Relaxed structures: amorphous Hf53Si27Al20 oxide

A learned potential made each cell by melting and quenching, and DFT then relaxed it at 0 K.

A cell of the glass, with its volume free (Al6Hf18O63Si9), relaxed in r2SCAN+rVV10:
96
Lattice="10.5311 0 0 0 10.5311 0 0 0 10.5311" pbc="T T T"
O 8.071 0.821 0.249
O 9.694 2.601 0.277
O 2.055 8.46 0.274
O 5.38 1.261 0.446
O 3.512 5.882 0.441
O 7.801 7.219 0.374
Si 7.879 8.853 0.501
O 0.361 6.31 0.709
Hf 2.651 1.938 0.796
O 9.497 9.145 0.785
Hf 9.996 0.688 1.028
O 6.112 5.563 1.114
Hf 10.309 4.2 1.18
Al 6.728 0.661 1.368
Si 7.512 6.197 1.622
Hf 0.711 8.136 1.64
O 8.605 5.066 1.662
O 6.92 9.464 1.653
O 4.064 3.152 1.877
O 1.186 2.719 2.079
Hf 4.276 5.129 2.069
O 3.31 0.763 2.289
O 0.792 10.071 2.374
O 6.655 1.71 2.79
O 9.198 0.743 2.918
O 7.51 7.074 2.989
O 2.264 8 2.984
O 9.647 3.347 3.213
O 2.65 5.027 3.325
O 4.741 6.538 3.424
Hf 4.67 2.033 3.516
Hf 2.677 9.952 3.627
O 10.089 8.063 3.733
Hf 1.194 3.643 3.861
Hf 8.251 2.172 4.021
O 0.469 5.598 4.046
Hf 10.081 10.021 4.247
O 4.556 0.076 4.326
O 5.293 3.745 4.308
Si 7.515 7.997 4.298
Hf 2.32 6.71 4.541
O 7.781 9.597 4.452
O 2.824 2.535 4.578
O 1.317 0.278 4.76
Si 5.187 6.536 4.972
O 5.984 8.034 4.96
Al 10.005 6.645 5.055
O 2.963 8.718 5.329
O 6.371 1.639 5.427
O 8.142 3.506 5.541
O 8.37 7.254 5.468
O 9.282 0.984 5.603
O 6.365 5.609 5.584
Hf 6.111 10.188 5.645
O 0.394 3.309 5.668
O 3.826 6.273 5.78
O 0.903 7.132 6.002
Hf 5.983 3.552 6.228
Si 9.533 3.803 6.385
Hf 2.474 2.122 6.515
O 9.421 5.433 6.472
O 10.295 9.453 6.594
O 3.389 0.386 6.84
Al 7.692 6.034 6.766
Si 3.357 9.305 6.803
Si 9.995 0.479 7.029
O 4.178 3.254 7.069
O 4.912 8.941 7.103
O 0.859 1.215 7.433
Al 0.668 8.144 7.418
O 7.057 10.075 7.375
O 9.374 3.037 7.752
O 6.921 4.672 7.787
O 1.745 3.499 7.859
O 2.371 8.584 7.915
O 7.068 7.121 7.989
Al 6.27 8.654 8.321
O 4.318 5.867 8.439
O 9.307 0.628 8.487
O 6.369 1.749 8.61
O 10.314 7.412 8.739
Al 7.619 0.506 8.926
Hf 0.286 2.622 9.041
Hf 3.202 4.253 8.997
O 1.865 5.988 8.975
Hf 6.066 5.794 9.316
O 3.618 2.12 9.458
O 10.108 4.71 9.574
Si 0.336 6.135 9.556
Hf 3.267 7.411 9.64
O 5.214 7.875 9.615
O 7.355 9.356 9.583
Si 5.269 2.224 9.68
O 5.263 3.871 9.796
O 1.092 1.001 10.371
O 1.763 3.651 10.429

A cell of the glass, with its volume free (Al8Hf18O66Si9), relaxed in r2SCAN+rVV10:
101
Lattice="10.7766 0 0 0 10.7766 0 0 0 10.7766" pbc="T T T"
O 4.99 1.988 0.433
Si 3.743 0.916 0.466
Hf 0.266 9.208 0.537
O 4.348 10.149 0.498
Al 8.004 10.119 0.515
O 5.095 4.993 0.654
Hf 7.076 2.118 0.803
O 1.719 7.583 0.8
O 0.526 2.278 0.968
O 1.104 4.95 1.085
O 4.569 7.786 1.06
O 7.866 6.732 1.23
O 9.165 9.036 1.328
Hf 10.006 3.787 1.484
O 8.274 0.734 1.633
O 2.713 0.997 1.664
O 7.851 3.879 1.671
Si 5.078 9.202 1.652
O 6.669 9.394 1.666
Hf 6.548 5.427 1.931
O 0.699 9.883 2.509
O 6.379 1.812 2.848
Hf 1.843 5.598 2.848
Hf 1.194 1.553 2.858
Hf 8.043 8.227 2.855
O 9.951 2.071 3.049
O 10.434 4.917 3.14
O 4.558 9.679 3.116
O 1.985 3.377 3.201
O 3.69 5.671 3.275
O 6.512 6.898 3.351
O 9.888 7.815 3.487
Hf 8.277 1.012 3.664
O 6.051 4.35 3.674
Si 0.373 8.778 3.704
O 1.58 7.608 3.781
O 8.067 9.865 4.019
Si 5.961 2.774 4.109
O 4.514 2.528 4.747
Si 10.671 4.664 4.733
Si 4.388 9.415 4.689
O 1.9 1.31 4.833
Hf 5.179 5.909 4.781
O 1.442 5.197 4.899
O 4.345 7.778 4.905
O 7.326 2.476 4.986
Hf 2.691 3.305 5.144
O 2.795 9.503 5.144
O 0.313 9.678 5.074
Al 2.569 7.695 5.246
O 0.001 3.164 5.3
O 9.381 5.228 5.478
O 9.211 0.945 5.555
O 5.256 10.266 5.707
Al 1.711 10.691 5.941
O 6.507 6.38 6.045
O 3.931 4.875 6.061
Hf 8.968 2.915 6.278
O 9.181 8.154 6.372
Hf 9.547 10.038 6.569
O 2.391 6.959 6.745
Hf 8.309 6.395 6.76
O 2.164 3.25 7.128
O 7.748 4.265 7.217
O 2.981 0.156 7.302
Al 4.721 10.668 7.333
O 0.563 10.577 7.407
O 7.688 10.214 7.799
O 10.276 3.655 7.86
Hf 3.081 5.532 7.883
O 5.515 1.304 8.027
O 8.596 1.94 8.01
Si 0.999 3.278 8.244
O 7.27 7.514 8.219
O 9.262 5.946 8.511
O 5.243 9.364 8.463
Al 7.21 1.111 8.607
Si 6.831 9.013 8.575
Al 1.899 0.298 8.718
O 4.488 4.088 8.984
O 0.885 1.842 9.06
Hf 8.456 3.986 9.061
O 1.554 4.564 9.09
O 4.511 6.536 9.222
O 2.135 6.941 9.18
Al 4.903 2.383 9.345
O 6.707 2.845 9.603
O 3.318 1.259 9.68
Si 5.314 5.249 9.85
O 6.947 5.395 9.752
O 1.931 9.735 9.948
Hf 8.362 6.981 10.037
O 7.496 8.868 10.081
O 10.269 7.724 10.173
O 7.159 0.512 10.251
Hf 0.686 6.077 10.281
Hf 3.256 8.135 10.307
Al 10.458 1.56 10.383
O 10.096 10.67 10.352
O 9.077 2.611 10.596
O 9.611 5.092 10.692

A cell of the glass, with its volume free (Al6Hf18O65Si10), relaxed in r2SCAN+rVV10:
99
Lattice="10.7274 0 0 0 10.7274 0 0 0 10.7274" pbc="T T T"
Al 0.403 1.089 0.022
O 0.465 2.797 0.015
O 6.13 3.644 0.138
O 5.894 8.488 0.067
O 0.41 8.81 0.088
Si 7.168 7.474 0.196
O 8.637 7.958 0.221
Si 2.004 8.413 0.27
O 3.235 9.439 0.304
O 9.384 0.769 0.385
O 0.909 5.328 0.355
O 3.596 4.008 0.466
O 9.113 4.501 0.547
Hf 5.029 10.149 0.957
O 7.156 10.585 1.105
O 6.992 6.2 1.167
Al 9.907 8.293 1.296
O 1.129 0.525 1.491
Hf 5.156 5.041 1.512
O 4.661 1.412 1.565
O 2.104 7.442 1.584
Si 8.647 0.115 1.695
O 9.874 6.795 2.195
O 9.441 9.606 2.294
Hf 8.493 5.236 2.587
Hf 0.963 5.849 2.561
O 8.542 1.338 2.727
O 4.378 6.393 2.665
O 4.685 9.404 2.704
O 6.683 4.35 2.763
O 2.099 4.332 2.897
Si 4.614 1.949 3.082
O 4.434 3.57 3.254
Hf 1.322 0.501 3.362
Hf 3.468 7.992 3.403
O 10.202 4.63 3.47
O 1.982 9.396 3.715
O 3.202 1.423 3.76
O 6.066 1.774 3.858
Si 7.711 1.696 4.044
O 1.597 6.91 4.093
O 0.714 2.254 4.26
O 7.827 5.971 4.338
O 8.339 3.147 4.419
Hf 2.455 3.355 4.498
O 10.625 10.316 4.575
Hf 5.988 4.143 4.787
Al 10.199 3.51 4.952
O 7.944 0.551 5.152
Hf 0.87 8.461 5.246
O 5.228 5.79 5.349
O 9.882 7.409 5.347
O 6.264 8.938 5.304
O 3.512 8.145 5.45
Si 8.724 6.34 5.605
O 1.108 4.286 5.738
O 4.119 3.129 5.762
Hf 9.74 0.304 6.167
Hf 5.24 7.556 6.224
O 9.416 4.951 6.252
O 9.904 2.349 6.419
O 6.788 3.528 6.483
O 5.179 0.836 6.671
Hf 6.679 10.24 6.704
O 7.585 6.729 6.777
O 0.449 9.71 6.937
Si 4.187 2.054 7.023
O 1.336 7.291 7.028
O 8.721 9.501 6.968
O 2.636 1.432 7.266
Hf 0.639 5.376 7.341
Hf 8.353 3.101 7.513
O 7.844 1.093 7.716
O 5.847 8.847 7.934
O 4.127 7.108 7.975
Al 2.635 8.022 7.97
O 2.25 4.905 8.348
Si 8.091 6.407 8.293
O 2.787 9.71 8.254
O 4.609 2.862 8.367
O 9.596 7.005 8.405
Hf 10.069 9.032 8.533
Si 2.24 0.467 8.567
O 7.84 4.864 8.69
O 10.367 4.405 8.841
O 0.631 0.324 9.102
O 6.97 7.003 9.32
Al 5.233 7.663 9.252
O 8.558 9.81 9.361
O 8.301 2.617 9.546
O 2.157 7.47 9.643
Hf 7.662 0.73 9.798
O 2.86 1.244 9.862
O 5.651 0.694 9.962
Hf 2.781 5.488 10.093
Hf 4.48 2.374 10.249
Al 7.687 4.053 10.284
O 4.607 6.302 10.43
Si 10.577 4.211 10.455

A cell of the glass, with its volume free (Al8Hf18O66Si9), relaxed in r2SCAN+rVV10:
101
Lattice="10.8762 0 0 0 10.8762 0 0 0 10.8762" pbc="T T T"
O 4.642 3.656 0.386
O 0.695 10.411 0.415
Si 4.777 5.235 0.551
O 2.474 1.829 0.677
Hf 4.753 9.811 0.708
O 7.158 10.505 0.687
O 7.366 4.08 0.825
Hf 1.612 8.838 0.952
O 0.172 2.595 1.257
O 10.647 7.47 1.251
Al 9.395 2.048 1.521
O 5.312 8.383 1.939
O 3.147 10.035 1.903
Si 1.658 2.401 2.028
O 5.074 5.496 2.168
O 2.313 7.154 2.163
Si 7.693 10.402 2.243
O 9.016 0.529 2.48
O 8.091 8.888 2.638
O 2.266 3.722 2.68
Hf 6.913 4.351 2.687
O 8.552 2.986 2.814
Al 0.51 7.277 2.915
O 6.434 0.194 2.988
O 7.705 6.136 3.041
Hf 4.06 7.261 2.984
O 0.953 9.053 3.005
O 1.666 1.183 3.06
Si 8.285 7.553 3.556
O 0.723 5.779 3.846
Hf 2.287 10.36 3.77
Al 9.018 1.702 3.936
O 9.851 7.398 3.94
O 5.985 3.067 3.95
Al 2.173 4.82 4.027
O 10.583 2.131 4.391
O 3.546 8.695 4.398
O 3.546 5.898 4.476
Hf 5.874 1.216 4.639
O 4.074 0.309 4.686
O 7.646 7.772 5.012
O 7.923 1.159 5.115
Al 10.564 6.383 5.301
Al 4.482 9.639 5.625
O 6.293 9.97 5.595
O 1.905 4.175 5.655
O 9.894 4.755 5.726
O 1.064 7.459 5.717
O 1.631 10.16 5.858
Hf 0.173 3.101 5.977
O 5.252 7.773 5.977
Si 6.731 8.482 6.085
Hf 3.731 6.489 6.437
Si 1.475 8.703 6.615
O 5.996 1.669 6.795
O 4.5 4.604 6.827
O 1.842 2.043 6.858
O 9.676 6.883 6.882
O 8.938 10.124 6.956
Hf 8.177 1.053 7.1
O 10.154 1.54 7.056
O 8.097 3.265 7.069
O 4.317 10.184 7.268
O 2.801 8.165 7.373
Hf 6.152 3.636 7.614
Hf 2.714 3.754 7.636
O 7.324 8.218 7.579
Hf 0.953 0.508 7.694
Hf 9.142 5.035 7.681
O 0.471 9.239 7.823
O 2.432 5.735 7.923
O 0.169 4.065 7.976
O 7.132 5.474 7.961
Hf 9.414 8.549 8.029
Hf 4.876 0.661 8.442
O 4.728 6.895 8.382
O 4.283 2.64 8.514
O 6.993 0.287 8.815
O 2.531 0.435 9.008
Hf 6.467 7.041 9.135
O 0.274 1.455 9.448
O 6.631 2.99 9.4
Hf 2.919 7.151 9.356
O 9.446 6.834 9.516
O 2.228 3.42 9.605
O 9.038 4.077 9.566
O 8.784 9.409 9.747
Hf 0.2 3.471 9.916
O 6.097 8.991 9.958
Si 7.362 10.063 9.986
O 1.054 7.615 10.065
Al 3.732 2.506 10.382
Si 7.848 3.298 10.388
Al 1.545 0.737 10.455
O 4.664 0.783 10.497
O 3.346 8.806 10.547
O 6.02 5.966 10.661
Si 10.649 6.724 10.651
O 3.472 5.98 10.819
O 8.651 1.971 10.866
O 0.246 5.212 10.859

A cell of the glass, with its volume free (Al8Hf18O66Si9), relaxed in r2SCAN+rVV10:
101
Lattice="10.6017 0 0 0 10.6017 0 0 0 10.6017" pbc="T T T"
O 2.182 3.893 0.108
O 8.998 7.272 0.434
O 6.48 9.982 0.401
O 1.096 6.568 0.544
Al 3.972 4.265 0.555
Hf 2.323 0.039 0.667
O 8.685 1.775 0.872
O 5.737 5.139 0.886
O 4.761 2.732 1.044
O 6.464 7.724 0.996
Hf 6.77 3.125 1.095
O 9.188 9.649 1.149
Al 1.493 4.997 1.414
O 10.149 4.918 1.52
Hf 0.018 8.082 1.53
O 4.192 10.085 1.584
Si 9.345 0.574 1.747
O 0.343 0.876 1.675
Si 5.635 9.134 1.666
O 3.272 5.278 1.868
O 2.568 1.596 1.966
O 1.714 9.197 2.002
O 7.675 4.422 2.514
Hf 6.185 6.303 2.575
O 4.788 7.929 2.575
O 6.454 1.71 2.659
Si 9.28 4.29 2.745
Al 1.04 2.169 2.77
Hf 4.349 1.691 2.909
O 6.501 9.712 2.928
O 1.467 3.979 2.974
O 9.886 2.83 3.128
O 8.703 0.488 3.252
O 10.163 7.684 3.336
Hf 3.142 8.851 3.384
Si 7.115 0.469 3.548
O 7.514 7.121 3.672
O 4.074 3.252 3.912
Hf 3.073 5.029 3.949
O 2.37 7.04 3.887
O 5.062 5.76 4.105
O 3.929 0.126 4.174
O 9.62 4.994 4.2
O 1.171 1.7 4.497
Hf 9.079 6.885 4.824
O 1.706 9.456 4.942
O 6.491 0.599 5.025
Hf 0.014 3.422 5.127
O 4.062 8.395 5.274
Al 1.739 0.465 5.622
O 1.931 4.026 5.565
O 9.142 2.304 5.813
O 7.278 5.68 5.917
Hf 5.272 6.734 5.882
Hf 5.029 10.158 5.914
O 3.337 5.891 5.974
O 0.502 6.575 5.991
Hf 2.139 7.805 6.036
O 6.262 8.489 6.131
O 8.888 7.745 6.551
O 3.187 0.479 6.743
O 8.699 10.397 6.65
O 0.46 0.739 6.893
Si 9.423 1.182 6.878
O 4.35 3.931 6.876
Si 2.789 4.396 6.909
O 10.18 4.388 6.921
Si 0.336 5.714 7.359
Si 7.184 5.275 7.473
Hf 7.706 8.912 7.519
O 3.298 7.787 7.708
O 1.028 8.743 7.667
O 6.037 10.424 7.75
O 6.72 3.734 7.824
O 5.76 6.135 7.807
O 2.266 2.988 7.938
O 1.914 5.41 7.933
Si 5.149 3.568 8.228
Al 3.017 1.302 8.319
O 9.308 1.449 8.501
O 4.643 2.072 8.575
O 8.199 5.784 8.578
O 0.036 6.523 8.736
Hf 0.107 10.144 8.682
Hf 2.022 7.485 9.207
O 6.799 8.082 9.207
O 8.942 9.389 9.198
Al 1.297 3.042 9.441
O 4.624 4.535 9.447
Hf 5.662 0.501 9.525
O 1.453 1.199 9.522
O 3.653 0.114 9.647
O 10.286 3.595 9.647
Al 8.733 2.55 9.79
O 6.877 2.028 9.909
Hf 5.555 6.591 9.858
Hf 9.467 5.528 10.144
O 3.79 7.234 10.203
O 1.15 9.183 10.183
O 8.048 4.106 10.477
Al 7.911 8.693 10.593
